Relaxed point defects in Bi2Te6Sr9 (P21/c)

Each is one defect in a periodic cell, named by the atoms that it adds and removes. Nearby atoms may have rearranged, and its site needn't be the most stable one. Unless it was free, the lattice is the bulk crystal's, which may come from another functional.

Sr in place of one Te atom (Bi16Sr73Te47, charge +2), relaxed in r2SCAN+rVV10:
136
Lattice="5.4863 0 9.049 10.924 0 -9.0421 0 35.3533 0" pbc="T T T"
Te 10.907 17.683 -9.018
Te 9.54 31.348 -7.058
Te 9.553 21.666 -6.966
Sr 9.44 10.716 -6.946
Te 10.859 3.805 -6.803
Sr 10.906 24.557 -6.601
Sr 10.914 28.451 -6.589
Te 10.917 13.617 -6.529
Sr 12.309 0.824 -6.279
Sr 12.261 16.73 -6.127
Bi 7.086 6.301 -5.658
Sr 10.564 6.792 -5.633
Sr 6.834 22.751 -5.381
Te 6.729 11.677 -5.283
Sr 6.845 30.284 -5.34
Sr 8.137 3.002 -5.09
Sr 8.164 14.736 -4.909
Bi 8.658 26.498 -4.81
Te 9.546 0.011 -4.621
Te 9.539 17.689 -4.498
Sr 10.987 32.254 -4.156
Sr 10.939 20.692 -4.089
Bi 10.631 9.499 -4.029
Te 12.322 23.707 -3.685
Bi 12.349 29.219 -3.723
Sr 12.23 12.686 -3.593
Te 13.677 1.77 -3.405
Te 5.428 2.079 -3.421
Te 5.429 15.669 -3.258
Te 13.631 15.683 -3.259
Sr 12.634 4.757 -3.241
Sr 5.779 26.476 -3.217
Sr 13.969 26.471 -3.211
Sr 6.819 34.344 -2.961
Sr 6.811 18.699 -2.855
Sr 8.104 7.01 -2.478
Te 8.158 21.697 -2.481
Te 8.211 31.405 -2.501
Sr 8.13 10.943 -2.327
Te 9.562 4.114 -2.235
Sr 9.563 28.485 -2.106
Te 9.519 13.778 -1.987
Sr 9.549 24.569 -2.047
Sr 2.762 0.893 -1.767
Sr 10.898 0.911 -1.738
Sr 2.714 16.761 -1.62
Sr 10.926 16.77 -1.609
Sr 3.582 8.758 -1.258
Te 4.142 33.31 -1.296
Te 12.326 33.33 -1.277
Sr 12.024 8.796 -1.24
Te 4.11 19.713 -1.219
Te 12.314 19.722 -1.213
Te 5.345 6.027 -0.961
Sr 5.524 30.228 -0.893
Sr 13.715 30.223 -0.884
Bi 13.611 11.56 -0.759
Sr 5.456 22.733 -0.778
Sr 13.662 22.745 -0.771
Bi 5.275 11.44 -0.731
Sr 15.14 2.538 -0.614
Sr 6.766 2.972 -0.538
Sr 6.763 14.7 -0.363
Sr 14.979 14.678 -0.372
Bi 7.303 26.589 -0.295
Bi 15.483 26.571 -0.287
Te 8.186 0.04 -0.086
Te 8.182 17.697 0.033
Bi 9.057 8.687 0.291
Bi 0.581 8.299 0.353
Sr 1.396 20.743 0.432
Sr 9.605 20.761 0.435
Sr 1.454 32.204 0.372
Sr 9.593 32.339 0.37
Sr 14.411 6.02 0.57
Sr 2.602 4.987 0.708
Sr 10.65 5.155 0.738
Sr 10.961 12.777 0.836
Bi 2.758 23.809 0.824
Bi 10.972 23.83 0.833
Te 2.807 29.257 0.809
Te 10.981 29.35 0.805
Sr 2.759 12.901 0.868
Te 12.285 2.19 1.032
Te 4.05 2.014 1.1
Te 12.282 15.712 1.278
Te 4.092 15.766 1.281
Sr 4.439 26.499 1.316
Sr 12.605 26.557 1.324
Sr 5.459 34.318 1.562
Sr 13.658 34.316 1.574
Sr 5.464 18.747 1.667
Sr 13.662 18.713 1.663
Sr 6.649 6.89 2.006
Te 6.821 31.355 1.987
Sr 6.849 10.848 2.097
Te 6.839 21.687 2.084
Te 8.104 4.016 2.385
Sr 8.206 28.47 2.448
Te 8.228 13.69 2.532
Sr 8.2 24.572 2.451
Sr 9.57 0.973 2.776
Sr 9.569 16.756 2.908
Sr 2.484 9.123 3.11
Sr 10.626 8.94 3.165
Te 2.79 33.254 3.217
Te 10.967 33.376 3.219
Te 2.739 19.699 3.319
Te 10.951 19.713 3.323
Bi 3.722 6.162 3.606
Sr 4.105 22.739 3.665
Sr 4.153 30.191 3.712
Te 4.118 11.769 3.76
Sr 5.372 2.955 3.971
Sr 5.459 14.793 4.162
Bi 5.937 26.496 4.24
Te 6.842 35.341 4.425
Te 6.843 17.721 4.551
Bi 7.731 8.785 4.785
Sr 8.278 32.252 4.885
Sr 8.231 20.71 4.961
Sr 9.605 5.079 5.162
Bi 9.647 29.219 5.314
Sr 9.542 12.709 5.446
Te 9.606 23.718 5.367
Sr 4.149 34.156 6.069
Sr 4.086 18.694 6.192
Sr 5.497 6.808 6.285
Te 5.432 21.683 6.563
Te 5.532 31.285 6.552
Sr 5.427 10.821 6.671
Te 6.821 3.947 6.853
Sr 6.887 28.403 6.95
Te 6.824 13.699 7.033
Sr 6.814 24.543 7
Te 5.559 35.137 8.959

Sr in place of one Te atom (Bi16Sr73Te47, charge +4), relaxed in r2SCAN+rVV10:
136
Lattice="5.4863 0 9.049 10.924 0 -9.0421 0 35.3533 0" pbc="T T T"
Te 10.993 35.053 -8.921
Sr 9.37 6.887 -6.976
Sr 9.552 10.842 -7.047
Te 9.569 21.673 -6.968
Te 9.555 31.299 -6.955
Te 10.715 3.919 -6.768
Te 10.989 13.649 -6.581
Sr 10.925 24.532 -6.549
Sr 10.972 28.434 -6.53
Sr 12.312 16.751 -6.176
Sr 12.273 0.919 -6.062
Bi 6.693 6.036 -5.393
Te 6.846 11.685 -5.387
Sr 6.858 22.732 -5.372
Sr 6.869 30.242 -5.248
Sr 8.197 14.756 -4.954
Sr 8.027 2.934 -4.918
Bi 8.697 26.544 -4.772
Te 9.586 17.695 -4.526
Te 9.537 35.346 -4.487
Bi 10.384 8.694 -4.329
Sr 11.683 5.233 -4.051
Sr 10.972 20.681 -4.095
Sr 10.981 32.252 -4.053
Sr 12.339 12.784 -3.671
Te 12.373 23.71 -3.674
Bi 12.382 29.205 -3.642
Te 5.461 15.681 -3.324
Te 13.683 15.707 -3.307
Te 5.376 1.917 -3.216
Sr 5.826 26.449 -3.167
Sr 14.026 26.459 -3.169
Te 13.507 2.379 -3.125
Sr 6.839 18.695 -2.887
Sr 6.81 34.283 -2.822
Sr 8.033 6.877 -2.473
Sr 8.215 10.862 -2.478
Te 8.19 21.704 -2.494
Te 8.221 31.372 -2.403
Te 9.596 13.724 -2.085
Sr 9.596 24.548 -2.087
Te 9.446 4 -2.008
Sr 9.602 28.48 -2.018
Sr 14.614 5.361 -1.86
Sr 2.749 16.739 -1.666
Sr 2.697 0.847 -1.58
Sr 10.83 0.96 -1.597
Sr 10.963 16.769 -1.643
Sr 11.942 8.82 -1.407
Sr 3.831 8.92 -1.338
Te 4.133 19.715 -1.23
Te 12.347 19.74 -1.223
Te 4.117 33.289 -1.163
Te 12.315 33.388 -1.182
Bi 5.439 11.606 -0.862
Te 5.254 6.018 -0.803
Bi 13.596 11.509 -0.845
Sr 5.496 22.707 -0.78
Sr 13.703 22.743 -0.769
Sr 5.533 30.251 -0.805
Sr 13.71 30.296 -0.81
Sr 6.701 2.944 -0.352
Sr 6.832 14.746 -0.45
Sr 15.021 14.691 -0.428
Sr 14.995 2.313 -0.209
Bi 7.381 26.54 -0.24
Bi 15.559 26.524 -0.236
Te 0.018 17.684 -0.009
Te 8.231 17.729 -0.009
Te 8.138 0.015 0.058
Bi 0.72 8.348 0.052
Bi 9.073 8.686 0.207
Sr 1.41 20.727 0.414
Sr 9.624 20.76 0.417
Sr 1.472 32.166 0.514
Sr 9.587 32.349 0.469
Sr 10.98 12.796 0.784
Sr 2.816 12.875 0.754
Bi 2.781 23.838 0.837
Bi 10.981 23.889 0.839
Sr 2.568 5.09 0.879
Sr 10.7 5.05 0.873
Te 2.853 29.245 0.9
Te 11.018 29.369 0.878
Te 12.325 15.715 1.226
Te 4.126 15.75 1.227
Te 12.165 2.009 1.259
Te 3.954 2.057 1.275
Sr 12.666 26.587 1.347
Sr 4.502 26.504 1.357
Sr 5.497 18.723 1.642
Sr 13.696 18.705 1.643
Sr 13.61 34.223 1.748
Sr 5.43 34.328 1.692
Sr 6.772 6.975 2.023
Sr 6.884 10.945 1.969
Te 6.856 21.689 2.082
Te 6.827 31.362 2.082
Te 8.05 4.03 2.547
Te 8.262 13.757 2.452
Sr 8.212 24.553 2.518
Sr 8.252 28.488 2.493
Sr 9.489 0.909 2.939
Sr 9.607 16.778 2.871
Sr 10.791 8.916 3.026
Sr 2.315 8.946 3.063
Te 2.767 19.713 3.294
Te 10.984 19.74 3.295
Te 2.767 33.332 3.37
Te 10.929 33.316 3.36
Te 4.044 11.631 3.615
Sr 4.128 22.699 3.679
Sr 4.184 30.219 3.803
Bi 3.925 6.228 3.993
Sr 5.345 2.961 4.107
Sr 5.479 14.757 4.087
Bi 5.994 26.572 4.287
Te 6.86 17.702 4.519
Te 6.765 0.004 4.595
Bi 8.023 9.287 4.658
Sr 8.255 20.683 4.953
Sr 8.253 32.243 5.002
Sr 9.651 4.825 5.329
Sr 9.575 12.688 5.317
Te 9.654 23.707 5.379
Bi 9.651 29.182 5.407
Sr 6.411 7.017 6.051
Sr 4.128 18.708 6.17
Sr 4.101 34.25 6.213
Sr 5.42 10.813 6.528
Te 5.47 21.708 6.562
Te 5.508 31.352 6.662
Te 6.836 13.676 6.954
Sr 6.877 24.548 6.977
Sr 6.877 28.454 7.045
Te 6.675 3.924 7.079

Sr in place of one Te atom (Bi16Sr73Te47, charge +3, atomic moments summing to 0.2 μB), relaxed in r2SCAN+rVV10:
136
Lattice="5.4863 0 9.049 10.924 0 -9.0421 0 35.3533 0" pbc="T T T"
Te 10.906 17.685 -9.007
Te 9.562 31.341 -7.075
Te 9.554 21.678 -6.961
Sr 9.406 10.72 -6.926
Te 10.875 3.782 -6.764
Sr 10.913 24.563 -6.602
Sr 10.934 28.441 -6.604
Te 10.915 13.595 -6.517
Sr 12.325 0.764 -6.283
Sr 12.255 16.744 -6.115
Bi 7.09 6.306 -5.709
Sr 10.541 6.798 -5.635
Sr 6.835 22.764 -5.378
Sr 6.871 30.257 -5.356
Te 6.727 11.684 -5.252
Sr 8.122 2.986 -5.085
Sr 8.165 14.76 -4.89
Bi 8.669 26.521 -4.82
Te 9.546 0.024 -4.639
Te 9.54 17.696 -4.484
Sr 10.998 32.229 -4.169
Sr 10.939 20.709 -4.081
Bi 10.611 9.475 -4.001
Te 12.323 23.713 -3.688
Bi 12.367 29.225 -3.738
Sr 12.228 12.719 -3.581
Te 13.696 1.734 -3.391
Te 5.42 2.091 -3.435
Sr 12.536 4.602 -3.419
Te 5.429 15.676 -3.237
Te 13.629 15.685 -3.244
Sr 5.79 26.472 -3.23
Sr 13.977 26.465 -3.226
Sr 6.824 34.323 -2.976
Sr 6.811 18.722 -2.844
Sr 8.075 7.061 -2.502
Te 8.161 21.704 -2.479
Te 8.223 31.409 -2.517
Sr 8.123 10.971 -2.295
Te 9.554 4.166 -2.236
Sr 9.58 28.482 -2.116
Te 9.521 13.784 -1.965
Sr 9.555 24.572 -2.05
Sr 2.773 0.86 -1.784
Sr 10.891 0.895 -1.75
Sr 2.712 16.787 -1.609
Sr 10.926 16.797 -1.592
Te 4.156 33.303 -1.309
Te 12.338 33.347 -1.29
Sr 3.533 8.755 -1.244
Sr 12.03 8.852 -1.207
Te 4.11 19.719 -1.21
Te 12.314 19.73 -1.204
Te 5.324 6.04 -0.954
Sr 5.55 30.193 -0.903
Sr 13.738 30.194 -0.897
Sr 5.464 22.742 -0.779
Sr 13.663 22.759 -0.77
Bi 5.255 11.404 -0.708
Bi 13.601 11.578 -0.744
Sr 15.207 2.427 -0.601
Sr 6.745 2.968 -0.544
Sr 14.98 14.71 -0.354
Sr 6.771 14.74 -0.343
Bi 7.309 26.604 -0.308
Bi 15.49 26.581 -0.302
Te 8.191 0.058 -0.099
Te 8.184 17.709 0.044
Bi 0.468 8.198 0.346
Bi 9.068 8.637 0.3
Sr 1.394 20.755 0.436
Sr 9.609 20.782 0.44
Sr 1.487 32.14 0.359
Sr 9.602 32.324 0.353
Sr 14.38 5.824 0.603
Sr 2.6 4.968 0.718
Sr 10.521 5.215 0.778
Bi 2.762 23.81 0.823
Bi 10.978 23.84 0.835
Te 2.837 29.233 0.8
Te 10.999 29.362 0.789
Sr 10.967 12.829 0.867
Sr 2.763 12.942 0.882
Te 12.315 2.345 0.954
Te 4.039 2.008 1.094
Te 12.287 15.733 1.298
Te 4.095 15.781 1.297
Sr 4.456 26.485 1.31
Sr 12.615 26.562 1.315
Sr 5.472 34.286 1.55
Sr 13.676 34.265 1.564
Sr 13.663 18.739 1.674
Sr 5.466 18.77 1.676
Sr 6.612 6.916 2.01
Te 6.841 31.353 1.97
Sr 6.84 10.87 2.115
Te 6.842 21.697 2.091
Te 8.054 4.021 2.407
Sr 8.228 28.463 2.429
Sr 8.211 24.578 2.454
Te 8.228 13.692 2.552
Sr 9.568 0.972 2.76
Sr 9.567 16.783 2.924
Sr 2.442 9.17 3.093
Sr 10.637 8.964 3.167
Te 2.806 33.228 3.201
Te 10.977 33.399 3.195
Te 2.732 19.696 3.326
Te 10.951 19.722 3.333
Bi 3.667 6.187 3.662
Sr 4.101 22.737 3.668
Sr 4.192 30.139 3.701
Te 4.108 11.769 3.768
Sr 5.36 2.917 3.973
Sr 5.455 14.814 4.177
Bi 5.948 26.516 4.231
Te 6.847 35.341 4.413
Te 6.838 17.727 4.563
Bi 7.743 8.789 4.771
Sr 8.295 32.229 4.866
Sr 8.229 20.726 4.972
Sr 9.58 5.077 5.174
Bi 9.667 29.226 5.295
Te 9.608 23.724 5.37
Sr 9.544 12.741 5.469
Sr 4.165 34.098 6.045
Sr 4.081 18.712 6.202
Sr 5.563 6.844 6.26
Te 5.556 31.268 6.539
Te 5.429 21.687 6.568
Sr 5.403 10.854 6.666
Te 6.77 3.953 6.876
Sr 6.915 28.389 6.939
Te 6.821 13.702 7.048
Sr 6.816 24.54 6.996
Te 5.591 35.065 8.953

Sr in place of one Te atom (Bi16Sr73Te47, charge +1, atomic moments summing to 0.2 μB), loosely relaxed in r2SCAN+rVV10:
136
Lattice="5.4863 0 9.049 10.924 0 -9.0421 0 35.3533 0" pbc="T T T"
Te 10.892 17.674 -9.003
Te 9.535 31.351 -7.103
Te 9.549 21.67 -6.959
Te 10.838 3.78 -6.928
Sr 9.437 10.654 -6.904
Sr 10.915 24.556 -6.601
Sr 10.91 28.466 -6.631
Te 10.89 13.609 -6.489
Sr 12.318 0.881 -6.318
Sr 12.243 16.701 -6.107
Bi 7.09 6.312 -5.61
Sr 10.65 6.603 -5.481
Sr 6.837 22.759 -5.374
Sr 6.838 30.313 -5.387
Te 6.709 11.665 -5.252
Sr 8.164 3.026 -5.145
Sr 8.144 14.709 -4.886
Bi 8.662 26.485 -4.831
Te 9.557 0.001 -4.669
Te 9.53 17.693 -4.479
Sr 10.988 32.273 -4.204
Sr 10.936 20.687 -4.077
Bi 10.585 9.428 -3.995
Bi 12.351 29.207 -3.766
Te 12.322 23.707 -3.683
Sr 12.206 12.634 -3.552
Te 13.659 1.824 -3.453
Te 5.481 2.059 -3.459
Te 5.407 15.667 -3.24
Te 13.607 15.671 -3.234
Sr 5.78 26.471 -3.244
Sr 13.974 26.468 -3.235
Sr 6.835 34.355 -3.006
Sr 12.796 4.892 -2.902
Sr 6.801 18.684 -2.839
Sr 8.13 7.037 -2.451
Te 8.155 21.695 -2.475
Te 8.213 31.39 -2.543
Te 9.625 4.157 -2.289
Sr 8.118 10.939 -2.289
Sr 9.55 24.562 -2.052
Sr 9.568 28.486 -2.139
Te 9.506 13.787 -1.962
Sr 2.794 0.909 -1.809
Sr 10.916 0.965 -1.803
Sr 2.696 16.727 -1.598
Sr 10.917 16.758 -1.582
Te 4.153 33.299 -1.334
Te 12.326 33.338 -1.329
Sr 3.585 8.759 -1.218
Sr 11.985 8.815 -1.184
Te 4.1 19.706 -1.207
Te 12.309 19.729 -1.197
Te 5.373 6.037 -0.941
Sr 5.521 30.238 -0.931
Sr 13.704 30.26 -0.93
Sr 5.455 22.724 -0.781
Sr 13.665 22.749 -0.769
Sr 15.215 2.602 -0.696
Bi 5.265 11.477 -0.706
Bi 13.581 11.563 -0.702
Sr 6.809 3.006 -0.575
Sr 14.954 14.636 -0.34
Sr 6.74 14.681 -0.341
Bi 7.299 26.575 -0.318
Bi 15.489 26.552 -0.309
Te 8.205 0.042 -0.131
Te 8.172 17.708 0.049
Bi 8.996 8.756 0.341
Sr 1.454 32.222 0.327
Sr 9.598 32.357 0.322
Bi 0.66 8.307 0.444
Sr 1.388 20.727 0.441
Sr 9.602 20.757 0.446
Sr 14.411 6.135 0.616
Sr 2.613 4.984 0.684
Sr 10.64 5.208 0.769
Bi 2.761 23.805 0.824
Bi 10.974 23.837 0.836
Te 2.804 29.256 0.769
Te 10.982 29.348 0.765
Sr 10.927 12.733 0.871
Sr 2.724 12.847 0.906
Te 12.295 2.2 0.969
Te 4.093 2.003 1.063
Te 12.262 15.712 1.303
Te 4.068 15.753 1.309
Sr 4.432 26.508 1.297
Sr 12.61 26.568 1.301
Sr 5.477 34.333 1.527
Sr 13.666 34.365 1.513
Sr 5.453 18.729 1.681
Sr 13.656 18.7 1.679
Te 6.828 31.343 1.945
Sr 6.625 6.896 2.057
Sr 6.815 10.843 2.13
Te 6.833 21.686 2.091
Te 8.106 4.021 2.375
Sr 8.201 24.569 2.449
Sr 8.212 28.47 2.41
Te 8.2 13.701 2.561
Sr 9.593 1.005 2.733
Sr 9.557 16.746 2.928
Sr 10.594 8.924 3.203
Sr 2.493 9.073 3.225
Te 2.788 33.266 3.173
Te 10.972 33.376 3.171
Te 2.728 19.694 3.333
Te 10.949 19.724 3.338
Bi 3.702 6.086 3.638
Sr 4.1 22.731 3.67
Sr 4.145 30.226 3.668
Te 4.084 11.757 3.801
Sr 5.366 2.98 3.961
Sr 5.437 14.762 4.196
Bi 5.94 26.485 4.218
Te 6.864 35.34 4.383
Te 6.825 17.719 4.571
Bi 7.699 8.811 4.827
Sr 8.28 32.271 4.843
Sr 8.223 20.702 4.973
Sr 9.649 5.08 5.164
Bi 9.649 29.209 5.273
Te 9.604 23.716 5.367
Sr 9.508 12.671 5.473
Sr 4.148 34.22 6.021
Sr 4.072 18.677 6.21
Sr 5.508 6.759 6.349
Te 5.522 31.304 6.504
Te 5.426 21.681 6.569
Sr 5.382 10.764 6.729
Te 6.954 3.921 6.781
Sr 6.878 28.427 6.911
Sr 6.818 24.539 6.995
Te 6.79 13.678 7.064
Te 5.579 35.138 8.908

Sr in place of one Te atom (Bi16Sr73Te47, charge -1, atomic moments summing to 0.2 μB), relaxed in r2SCAN+rVV10:
136
Lattice="5.4863 0 9.049 10.924 0 -9.0421 0 35.3533 0" pbc="T T T"
Te 10.893 35.228 -8.975
Sr 9.524 10.698 -7.16
Te 9.566 21.661 -6.982
Te 9.507 31.293 -6.972
Sr 9.467 6.881 -6.703
Te 10.85 3.918 -6.566
Te 10.926 13.652 -6.636
Sr 10.92 24.535 -6.591
Sr 10.901 28.435 -6.536
Sr 12.278 16.679 -6.203
Sr 12.262 0.952 -6.102
Te 6.833 11.705 -5.439
Sr 6.85 22.743 -5.386
Sr 6.8 30.281 -5.269
Bi 6.721 5.969 -5.243
Sr 8.17 14.691 -4.996
Sr 8.102 2.959 -4.883
Bi 8.636 26.461 -4.781
Te 9.559 17.702 -4.552
Te 9.53 35.268 -4.476
Bi 10.519 8.927 -4.273
Sr 10.955 20.659 -4.111
Sr 10.957 32.258 -4.062
Sr 12.112 4.965 -3.72
Sr 12.239 12.624 -3.734
Te 12.332 23.698 -3.687
Bi 12.33 29.178 -3.661
Te 5.442 15.724 -3.361
Te 13.63 15.701 -3.348
Te 5.408 1.844 -3.202
Te 13.583 1.959 -3.218
Sr 5.757 26.465 -3.172
Sr 13.973 26.452 -3.175
Sr 6.822 18.669 -2.907
Sr 6.802 34.282 -2.826
Sr 8.191 10.854 -2.508
Te 8.17 21.699 -2.501
Sr 8.224 6.843 -2.436
Te 8.189 31.323 -2.413
Te 9.559 13.76 -2.114
Te 9.52 3.897 -1.966
Sr 9.556 24.547 -2.045
Sr 9.552 28.444 -2.042
Sr 2.723 16.669 -1.686
Sr 10.945 16.713 -1.671
Sr 10.885 0.92 -1.594
Sr 2.667 0.971 -1.562
Sr 14.88 6.456 -1.423
Sr 11.949 8.882 -1.277
Te 4.118 19.706 -1.254
Te 12.332 19.726 -1.246
Te 4.077 33.299 -1.167
Te 12.29 33.277 -1.173
Sr 4.029 8.903 -1.127
Bi 13.578 11.658 -0.895
Bi 5.442 11.762 -0.926
Te 5.375 5.899 -0.85
Sr 5.464 22.702 -0.787
Sr 13.676 22.718 -0.779
Sr 5.464 30.269 -0.822
Sr 13.672 30.259 -0.824
Sr 14.986 14.634 -0.474
Sr 6.802 14.718 -0.471
Sr 14.936 2.752 -0.296
Sr 6.772 2.953 -0.326
Bi 15.492 26.54 -0.255
Bi 7.288 26.552 -0.256
Te 8.214 17.758 -0.031
Te 8.157 35.29 0.058
Bi 0.918 8.376 0.169
Bi 9.008 8.819 0.218
Sr 1.412 20.713 0.403
Sr 9.625 20.743 0.41
Sr 1.378 32.292 0.468
Sr 9.564 32.329 0.471
Sr 2.777 12.774 0.73
Sr 11.045 5.094 0.805
Sr 10.918 12.709 0.757
Bi 2.777 23.817 0.824
Bi 10.987 23.837 0.827
Te 2.758 29.288 0.871
Te 10.958 29.31 0.869
Sr 2.659 5.167 0.961
Te 12.283 15.722 1.203
Te 4.086 15.752 1.209
Te 12.208 1.918 1.294
Te 4.018 2.012 1.291
Sr 4.413 26.531 1.345
Sr 12.614 26.552 1.344
Sr 5.471 18.686 1.624
Sr 13.673 18.668 1.622
Sr 13.618 34.296 1.712
Sr 5.414 34.37 1.697
Sr 6.714 6.979 1.973
Sr 6.754 10.848 1.951
Te 6.847 21.677 2.066
Te 6.777 31.335 2.074
Te 8.204 13.765 2.414
Te 8.171 4.027 2.504
Sr 8.206 24.552 2.459
Sr 8.175 28.47 2.504
Sr 9.575 16.722 2.843
Sr 9.502 0.973 2.935
Sr 10.867 8.843 2.99
Sr 2.599 8.852 3.155
Te 2.75 19.711 3.283
Te 10.969 19.739 3.284
Te 2.731 33.292 3.331
Te 10.919 33.294 3.34
Te 4.015 11.751 3.636
Sr 4.118 22.717 3.659
Sr 4.093 30.276 3.776
Bi 4.058 6.048 4.025
Sr 5.45 14.694 4.08
Sr 5.394 3.026 4.18
Bi 5.928 26.478 4.267
Te 6.838 17.712 4.5
Te 6.796 35.318 4.594
Bi 8.172 9.471 4.734
Sr 8.238 20.663 4.936
Sr 8.223 32.286 4.993
Sr 9.541 12.63 5.268
Sr 9.659 4.777 5.37
Te 9.616 23.706 5.361
Bi 9.601 29.196 5.388
Sr 6.578 7.088 5.928
Sr 4.1 18.652 6.145
Sr 4.061 34.328 6.202
Sr 5.382 10.682 6.532
Te 5.448 21.691 6.545
Te 5.457 31.344 6.631
Te 6.81 13.687 6.939
Sr 6.837 24.543 7.001
Sr 6.824 28.456 7.002
Te 6.719 4.021 7.141
Te 5.481 17.706 9.016

Sr in place of one Bi atom (Bi15Sr73Te48, charge +1, atomic moments summing to 0.5 μB), loosely relaxed in r2SCAN+rVV10:
136
Lattice="5.4863 0 9.049 10.924 0 -9.0421 0 35.3533 0" pbc="T T T"
Sr 9.616 6.526 -7.4
Sr 9.693 11.082 -7.416
Te 9.606 21.657 -6.964
Te 9.531 31.331 -7.006
Te 10.893 3.759 -6.671
Te 10.949 13.875 -6.648
Sr 10.956 24.556 -6.583
Sr 10.925 28.461 -6.564
Sr 12.286 0.839 -6.183
Sr 12.334 16.829 -6.184
Sr 6.894 22.761 -5.366
Bi 7.009 6.235 -5.323
Te 7.055 11.516 -5.309
Sr 6.832 30.298 -5.296
Sr 8.164 2.984 -4.916
Sr 8.229 14.722 -4.904
Bi 8.679 26.463 -4.788
Sr 9.201 8.836 -4.704
Te 9.601 17.698 -4.5
Te 9.547 35.312 -4.513
Sr 10.994 20.699 -4.081
Sr 10.976 32.258 -4.094
Sr 12.168 4.912 -3.835
Sr 12.219 12.766 -3.791
Te 12.373 23.706 -3.671
Bi 12.35 29.195 -3.684
Te 13.601 1.943 -3.336
Te 5.43 2.025 -3.284
Te 5.495 15.649 -3.282
Te 13.667 15.73 -3.344
Sr 5.799 26.481 -3.191
Sr 13.999 26.475 -3.181
Sr 6.87 18.69 -2.858
Sr 6.814 34.338 -2.875
Te 8.211 21.691 -2.471
Te 8.207 31.373 -2.443
Sr 8.058 6.728 -2.111
Sr 9.565 28.472 -2.068
Te 9.562 3.899 -1.959
Sr 8.117 10.902 -2.04
Te 9.589 13.772 -1.996
Sr 9.595 24.565 -2.032
Sr 2.714 0.941 -1.656
Sr 10.927 0.9 -1.626
Sr 2.775 16.741 -1.641
Sr 10.983 16.764 -1.613
Sr 11.94 8.751 -1.477
Sr 3.8 8.804 -1.25
Te 4.168 19.709 -1.225
Te 12.38 19.727 -1.211
Te 4.111 33.324 -1.223
Te 12.324 33.295 -1.21
Te 13.536 5.911 -1.01
Bi 13.544 11.552 -1.041
Sr 5.491 30.279 -0.859
Sr 13.704 30.258 -0.85
Sr 5.514 22.751 -0.767
Sr 13.725 22.762 -0.76
Te 5.306 5.944 -0.738
Bi 5.327 11.604 -0.7
Sr 14.977 2.852 -0.504
Sr 15.003 14.735 -0.509
Sr 6.787 2.896 -0.369
Sr 6.823 14.712 -0.359
Bi 7.323 26.54 -0.269
Bi 15.523 26.543 -0.263
Te 0.035 17.721 -0.029
Te 8.249 17.706 0.032
Te 8.189 35.309 0.022
Bi 0.844 8.745 0.321
Bi 9.193 8.737 0.381
Sr 1.456 20.769 0.418
Sr 9.665 20.759 0.441
Sr 1.39 32.311 0.412
Sr 9.596 32.325 0.435
Sr 11.038 12.681 0.823
Sr 2.736 12.806 0.841
Bi 2.814 23.831 0.831
Bi 11.024 23.822 0.845
Te 2.781 29.312 0.832
Te 10.987 29.319 0.845
Sr 2.662 4.939 0.887
Sr 10.941 5.021 0.898
Te 4.059 1.963 1.232
Te 12.278 2.003 1.242
Te 4.122 15.74 1.255
Te 12.339 15.667 1.261
Sr 4.443 26.558 1.322
Sr 12.644 26.557 1.34
Sr 5.514 18.724 1.658
Sr 13.717 18.693 1.66
Sr 5.455 34.314 1.653
Sr 13.661 34.329 1.654
Te 6.812 31.325 2.039
Sr 6.844 10.805 2.133
Te 6.89 21.671 2.084
Sr 6.796 6.856 2.153
Te 8.213 3.99 2.492
Te 8.317 13.639 2.526
Sr 8.244 24.563 2.463
Sr 8.21 28.461 2.479
Sr 9.566 0.946 2.893
Sr 9.63 16.725 2.899
Sr 2.266 8.927 3.319
Sr 10.64 8.879 3.319
Te 11.009 19.702 3.322
Te 2.807 19.76 3.305
Te 2.766 33.266 3.286
Te 10.96 33.329 3.3
Bi 3.957 6.167 3.682
Te 4.054 11.679 3.678
Sr 4.179 22.794 3.673
Sr 4.122 30.252 3.746
Sr 5.391 3.018 4.102
Sr 5.489 14.727 4.105
Bi 5.952 26.47 4.251
Te 6.891 17.687 4.53
Te 6.826 35.347 4.519
Bi 7.758 8.843 4.865
Sr 8.254 32.277 4.945
Sr 8.281 20.693 4.958
Sr 9.611 5.031 5.318
Sr 9.645 12.65 5.424
Te 9.657 23.706 5.373
Bi 9.634 29.205 5.356
Sr 4.094 34.304 6.145
Sr 4.149 18.724 6.158
Sr 5.458 6.847 6.515
Sr 5.502 10.835 6.535
Te 5.497 21.709 6.561
Te 5.49 31.352 6.588
Te 6.855 3.998 6.995
Te 6.883 13.712 6.971
Sr 6.878 24.575 7.005
Sr 6.853 28.464 6.973
Te 5.471 35.286 9.017
